Relaxed surfaces of Sc3Pt7Si4 (C2/m)

Miller indices refer to the conventional cell with roughly a = 15.1 Å, b = 3.9 Å, c = 9.2 Å, beta = 123.9°. A slab's termination, or an adsorbate's site, needn't be the most stable one. Unless it was free, the lattice is the bulk crystal's, which may come from another functional.

A (112) slab (21 Pt, 9 Sc and 12 Si atoms), relaxed in r2SCAN:
42
Lattice="7.7596 0 0 2.9927 11.6528 0 0 0 20.986" pbc="T T F"
Si 4.32 8.182 7.521
Si 8.223 6.938 7.583
Pt 8.761 4.623 7.817
Pt 6.95 0.639 8.007
Pt 6.563 8.593 7.997
Sc 9.463 9.513 8.044
Pt 4.485 10.452 8.01
Pt 7.329 11.421 8.112
Sc 2.081 1.65 8.173
Pt 4.854 2.484 8.216
Si 7.194 3.007 8.297
Sc 5.789 5.716 8.304
Pt 2.704 6.829 8.433
Si 3.287 4.29 8.458
Si 3.237 11.182 9.82
Si 7.23 9.927 9.967
Pt 7.957 7.428 10.112
Sc 5.467 0.895 10.446
Pt 2.546 0.017 10.478
Pt 8.175 1.824 10.515
Pt 3.316 2.78 10.493
Pt 6.217 3.736 10.471
Sc 8.925 4.665 10.54
Pt 4.086 5.543 10.508
Sc 4.813 8.606 10.493
Pt 9.428 9.785 10.874
Si 2.395 7.286 11.019
Si 6.389 6.031 11.166
Si 3.345 1.27 12.528
Pt 6.922 10.384 12.553
Si 7.198 2.553 12.689
Sc 3.836 11.497 12.682
Pt 1.778 3.076 12.77
Sc 4.551 3.91 12.813
Pt 2.296 5.791 12.874
Sc 7.922 7.699 12.942
Pt 7.442 4.921 12.979
Pt 5.141 6.761 12.976
Pt 3.063 8.62 12.989
Pt 5.631 0.937 13.169
Si 9.161 10.274 13.403
Si 5.305 9.031 13.465

A (112) slab with H added as an adsorbate (1 H, 21 Pt, 9 Sc and 12 Si atoms), relaxed in r2SCAN with the first 25 atoms held:
43
Lattice="7.7596 0 0 2.9927 11.6528 0 0 0 20.986" pbc="T T F"
Si 8.223 6.938 6.333
Si 4.32 8.182 6.271
Pt 8.761 4.623 6.567
Pt 6.563 8.593 6.747
Pt 6.95 0.639 6.757
Sc 9.463 9.513 6.794
Pt 4.485 10.452 6.76
Sc 2.081 1.65 6.923
Pt 7.329 11.421 6.862
Pt 4.854 2.484 6.966
Si 7.194 3.007 7.047
Sc 5.789 5.716 7.054
Si 3.287 4.29 7.208
Pt 2.704 6.829 7.183
Si 3.237 11.182 8.57
Si 7.23 9.927 8.717
Pt 7.957 7.428 8.862
Pt 2.546 0.017 9.228
Sc 5.467 0.895 9.196
Pt 3.316 2.78 9.243
Pt 6.217 3.736 9.221
Sc 4.813 8.606 9.243
Pt 8.175 1.824 9.265
Sc 8.925 4.665 9.29
Pt 4.086 5.543 9.258
Pt 9.423 9.789 9.622
Si 2.406 7.3 9.742
Si 6.376 6.036 9.903
Si 3.349 1.259 11.279
Pt 6.915 10.383 11.317
Sc 3.839 11.488 11.428
Si 7.216 2.507 11.454
Pt 1.79 3.045 11.521
Sc 4.577 3.893 11.56
Pt 2.359 5.78 11.623
Sc 7.881 7.746 11.641
Pt 5.133 6.767 11.721
Pt 3.062 8.624 11.73
Pt 7.378 4.867 11.751
Pt 5.629 0.921 11.919
Si 5.297 9.03 12.227
Si 9.16 10.265 12.167
H 8.657 5.802 12.615

A (112) slab with H added as an adsorbate (1 H, 21 Pt, 9 Sc and 12 Si atoms), relaxed in r2SCAN with the first 25 atoms held:
43
Lattice="7.7596 0 0 2.9927 11.6528 0 0 0 20.986" pbc="T T F"
Si 8.223 6.938 6.333
Si 4.32 8.182 6.271
Pt 8.761 4.623 6.567
Pt 6.563 8.593 6.747
Pt 6.95 0.639 6.757
Sc 9.463 9.513 6.794
Pt 4.485 10.452 6.76
Sc 2.081 1.65 6.923
Pt 7.329 11.421 6.862
Pt 4.854 2.484 6.966
Si 7.194 3.007 7.047
Sc 5.789 5.716 7.054
Si 3.287 4.29 7.208
Pt 2.704 6.829 7.183
Si 3.237 11.182 8.57
Si 7.23 9.927 8.717
Pt 7.957 7.428 8.862
Pt 2.546 0.017 9.228
Sc 5.467 0.895 9.196
Pt 3.316 2.78 9.243
Pt 6.217 3.736 9.221
Sc 4.813 8.606 9.243
Pt 8.175 1.824 9.265
Sc 8.925 4.665 9.29
Pt 4.086 5.543 9.258
Pt 9.427 9.778 9.627
Si 2.394 7.278 9.769
Si 6.383 6.037 9.899
Si 3.387 1.228 11.255
Pt 6.916 10.37 11.304
Si 7.153 2.54 11.385
Sc 3.822 11.469 11.427
Pt 1.782 2.923 11.608
Sc 4.521 3.894 11.551
Pt 2.275 5.766 11.616
Pt 7.416 4.902 11.7
Pt 5.138 6.739 11.722
Sc 7.91 7.687 11.689
Pt 3.063 8.6 11.739
Pt 5.643 0.901 11.927
Si 5.307 9.007 12.22
Si 9.157 10.244 12.167
H 1.813 3.088 13.177

A (112) slab with H added as an adsorbate (1 H, 21 Pt, 9 Sc and 12 Si atoms), relaxed in r2SCAN with the first 25 atoms held:
43
Lattice="7.7596 0 0 2.9927 11.6528 0 0 0 20.986" pbc="T T F"
Si 8.223 6.938 6.333
Si 4.32 8.182 6.271
Pt 8.761 4.623 6.567
Pt 6.563 8.593 6.747
Pt 6.95 0.639 6.757
Sc 9.463 9.513 6.794
Pt 4.485 10.452 6.76
Sc 2.081 1.65 6.923
Pt 7.329 11.421 6.862
Pt 4.854 2.484 6.966
Si 7.194 3.007 7.047
Sc 5.789 5.716 7.054
Si 3.287 4.29 7.208
Pt 2.704 6.829 7.183
Si 3.237 11.182 8.57
Si 7.23 9.927 8.717
Pt 7.957 7.428 8.862
Pt 2.546 0.017 9.228
Sc 5.467 0.895 9.196
Pt 3.316 2.78 9.243
Pt 6.217 3.736 9.221
Sc 4.813 8.606 9.243
Pt 8.175 1.824 9.265
Sc 8.925 4.665 9.29
Pt 4.086 5.543 9.258
Pt 9.443 9.762 9.631
Si 2.421 7.308 9.743
Si 6.386 6.035 9.904
Si 3.329 1.305 11.286
Pt 6.902 10.433 11.332
Si 7.206 2.586 11.417
Sc 3.847 11.542 11.438
Pt 1.78 3.139 11.519
Sc 4.553 3.948 11.569
Pt 7.41 4.946 11.742
Pt 2.306 5.819 11.67
Pt 5.156 6.826 11.703
Sc 7.874 7.755 11.664
Pt 5.612 1.012 11.923
Pt 2.996 8.63 11.883
Si 9.157 10.369 12.096
Si 5.269 9.09 12.219
H 2.16 7.292 12.725

A (112) slab with S added as an adsorbate (21 Pt, 1 S, 9 Sc and 12 Si atoms), relaxed in r2SCAN with the first 25 atoms held:
43
Lattice="7.7596 0 0 2.9927 11.6528 0 0 0 20.986" pbc="T T F"
Si 8.223 6.938 6.333
Si 4.32 8.182 6.271
Pt 8.761 4.623 6.567
Pt 6.563 8.593 6.747
Pt 6.95 0.639 6.757
Sc 9.463 9.513 6.794
Pt 4.485 10.452 6.76
Sc 2.081 1.65 6.923
Pt 7.329 11.421 6.862
Pt 4.854 2.484 6.966
Si 7.194 3.007 7.047
Sc 5.789 5.716 7.054
Si 3.287 4.29 7.208
Pt 2.704 6.829 7.183
Si 3.237 11.182 8.57
Si 7.23 9.927 8.717
Pt 7.957 7.428 8.862
Pt 2.546 0.017 9.228
Sc 5.467 0.895 9.196
Pt 3.316 2.78 9.243
Pt 6.217 3.736 9.221
Sc 4.813 8.606 9.243
Pt 8.175 1.824 9.265
Sc 8.925 4.665 9.29
Pt 4.086 5.543 9.258
Pt 9.412 9.801 9.627
Si 2.397 7.284 9.743
Si 6.376 6.052 9.873
Si 3.344 1.258 11.284
Pt 6.893 10.405 11.336
Si 7.219 2.457 11.434
Sc 3.832 11.484 11.431
Pt 1.784 3.017 11.53
Sc 4.547 3.895 11.542
Pt 2.417 5.753 11.623
Pt 7.274 4.792 11.729
Pt 5.133 6.808 11.671
Sc 7.855 7.745 11.723
Pt 3.072 8.662 11.708
Pt 5.614 0.919 11.923
Si 9.147 10.277 12.171
Si 5.293 9.048 12.258
S 8.58 5.954 13.304

A (112) slab with S added as an adsorbate (21 Pt, 1 S, 9 Sc and 12 Si atoms), relaxed in r2SCAN with the first 25 atoms held:
43
Lattice="7.7596 0 0 2.9927 11.6528 0 0 0 20.986" pbc="T T F"
Si 8.223 6.938 6.333
Si 4.32 8.182 6.271
Pt 8.761 4.623 6.567
Pt 6.563 8.593 6.747
Pt 6.95 0.639 6.757
Sc 9.463 9.513 6.794
Pt 4.485 10.452 6.76
Sc 2.081 1.65 6.923
Pt 7.329 11.421 6.862
Pt 4.854 2.484 6.966
Si 7.194 3.007 7.047
Sc 5.789 5.716 7.054
Si 3.287 4.29 7.208
Pt 2.704 6.829 7.183
Si 3.237 11.182 8.57
Si 7.23 9.927 8.717
Pt 7.957 7.428 8.862
Pt 2.546 0.017 9.228
Sc 5.467 0.895 9.196
Pt 3.316 2.78 9.243
Pt 6.217 3.736 9.221
Sc 4.813 8.606 9.243
Pt 8.175 1.824 9.265
Sc 8.925 4.665 9.29
Pt 4.086 5.543 9.258
Pt 9.429 9.79 9.608
Si 2.377 7.261 9.806
Si 6.398 6.035 9.908
Pt 6.933 10.31 11.245
Si 3.341 1.217 11.269
Si 7.19 2.474 11.449
Sc 3.815 11.466 11.42
Pt 1.771 2.998 11.524
Sc 4.529 3.848 11.564
Pt 2.271 5.723 11.629
Pt 7.436 4.837 11.676
Pt 5.061 6.585 11.74
Pt 3.109 8.62 11.695
Pt 5.617 0.868 11.911
Sc 7.933 7.63 11.86
Si 9.151 10.209 12.157
Si 5.314 9.067 12.335
S 6.102 7.592 13.685

A (112) slab (21 Pt, 9 Sc and 12 Si atoms), relaxed in HSE06+D4 with the first 25 atoms held:
42
Lattice="7.7596 0 0 2.9927 11.6528 0 0 0 20.986" pbc="T T F"
Si 8.223 6.938 6.333
Si 4.32 8.182 6.271
Pt 8.761 4.623 6.567
Pt 6.563 8.593 6.747
Pt 6.95 0.639 6.757
Sc 9.463 9.513 6.794
Pt 4.485 10.452 6.76
Sc 2.081 1.65 6.923
Pt 7.329 11.421 6.862
Pt 4.854 2.484 6.966
Si 7.194 3.007 7.047
Sc 5.789 5.716 7.054
Si 3.287 4.29 7.208
Pt 2.704 6.829 7.183
Si 3.237 11.182 8.57
Si 7.23 9.927 8.717
Pt 7.957 7.428 8.862
Pt 2.546 0.017 9.228
Sc 5.467 0.895 9.196
Pt 3.316 2.78 9.243
Pt 6.217 3.736 9.221
Sc 4.813 8.606 9.243
Pt 8.175 1.824 9.265
Sc 8.925 4.665 9.29
Pt 4.086 5.543 9.258
Pt 9.422 9.776 9.581
Si 2.388 7.274 9.739
Si 6.391 6.03 9.89
Si 3.364 1.273 11.246
Pt 6.965 10.396 11.254
Si 7.213 2.562 11.414
Sc 3.872 11.512 11.424
Pt 1.783 3.071 11.489
Sc 4.555 3.91 11.52
Pt 2.296 5.79 11.579
Sc 7.941 7.71 11.638
Pt 3.11 8.642 11.647
Pt 7.443 4.921 11.686
Pt 5.149 6.777 11.673
Pt 5.661 0.933 11.876
Si 5.342 9.043 12.136
Si 9.199 10.273 12.09

A (112) slab with H added as an adsorbate (1 H, 21 Pt, 9 Sc and 12 Si atoms), relaxed in HSE06+D4 with the first 25 atoms held:
43
Lattice="7.7596 0 0 2.9927 11.6528 0 0 0 20.986" pbc="T T F"
Si 8.223 6.938 6.333
Si 4.32 8.182 6.271
Pt 8.761 4.623 6.567
Pt 6.563 8.593 6.747
Pt 6.95 0.639 6.757
Sc 9.463 9.513 6.794
Pt 4.485 10.452 6.76
Sc 2.081 1.65 6.923
Pt 7.329 11.421 6.862
Pt 4.854 2.484 6.966
Si 7.194 3.007 7.047
Sc 5.789 5.716 7.054
Si 3.287 4.29 7.208
Pt 2.704 6.829 7.183
Si 3.237 11.182 8.57
Si 7.23 9.927 8.717
Pt 7.957 7.428 8.862
Pt 2.546 0.017 9.228
Sc 5.467 0.895 9.196
Pt 3.316 2.78 9.243
Pt 6.217 3.736 9.221
Sc 4.813 8.606 9.243
Pt 8.175 1.824 9.265
Sc 8.925 4.665 9.29
Pt 4.086 5.543 9.258
Pt 9.418 9.778 9.58
Si 2.401 7.293 9.705
Si 6.376 6.034 9.874
Si 3.363 1.261 11.248
Pt 6.957 10.395 11.271
Si 7.231 2.515 11.433
Sc 3.866 11.498 11.411
Pt 1.794 3.041 11.495
Sc 4.586 3.892 11.512
Pt 2.353 5.779 11.573
Sc 7.899 7.76 11.576
Pt 3.107 8.645 11.641
Pt 7.382 4.869 11.712
Pt 5.141 6.779 11.67
Pt 5.653 0.921 11.876
Si 5.332 9.037 12.144
Si 9.194 10.267 12.101
H 8.652 5.83 12.551

A (112) slab with S added as an adsorbate (21 Pt, 1 S, 9 Sc and 12 Si atoms), relaxed in HSE06+D4 with the first 25 atoms held:
43
Lattice="7.7596 0 0 2.9927 11.6528 0 0 0 20.986" pbc="T T F"
Si 8.223 6.938 6.333
Si 4.32 8.182 6.271
Pt 8.761 4.623 6.567
Pt 6.563 8.593 6.747
Pt 6.95 0.639 6.757
Sc 9.463 9.513 6.794
Pt 4.485 10.452 6.76
Sc 2.081 1.65 6.923
Pt 7.329 11.421 6.862
Pt 4.854 2.484 6.966
Si 7.194 3.007 7.047
Sc 5.789 5.716 7.054
Si 3.287 4.29 7.208
Pt 2.704 6.829 7.183
Si 3.237 11.182 8.57
Si 7.23 9.927 8.717
Pt 7.957 7.428 8.862
Pt 2.546 0.017 9.228
Sc 5.467 0.895 9.196
Pt 3.316 2.78 9.243
Pt 6.217 3.736 9.221
Sc 4.813 8.606 9.243
Pt 8.175 1.824 9.265
Sc 8.925 4.665 9.29
Pt 4.086 5.543 9.258
Pt 9.406 9.794 9.588
Si 2.397 7.283 9.7
Si 6.372 6.051 9.838
Si 3.352 1.261 11.25
Pt 6.929 10.407 11.285
Si 7.226 2.461 11.409
Sc 3.856 11.49 11.416
Pt 1.784 3.018 11.5
Sc 4.548 3.9 11.498
Pt 2.407 5.762 11.568
Pt 5.14 6.824 11.617
Pt 3.103 8.673 11.63
Pt 7.275 4.793 11.676
Sc 7.871 7.762 11.655
Pt 5.626 0.921 11.88
Si 9.178 10.283 12.108
Si 5.314 9.061 12.175
S 8.566 5.975 13.224
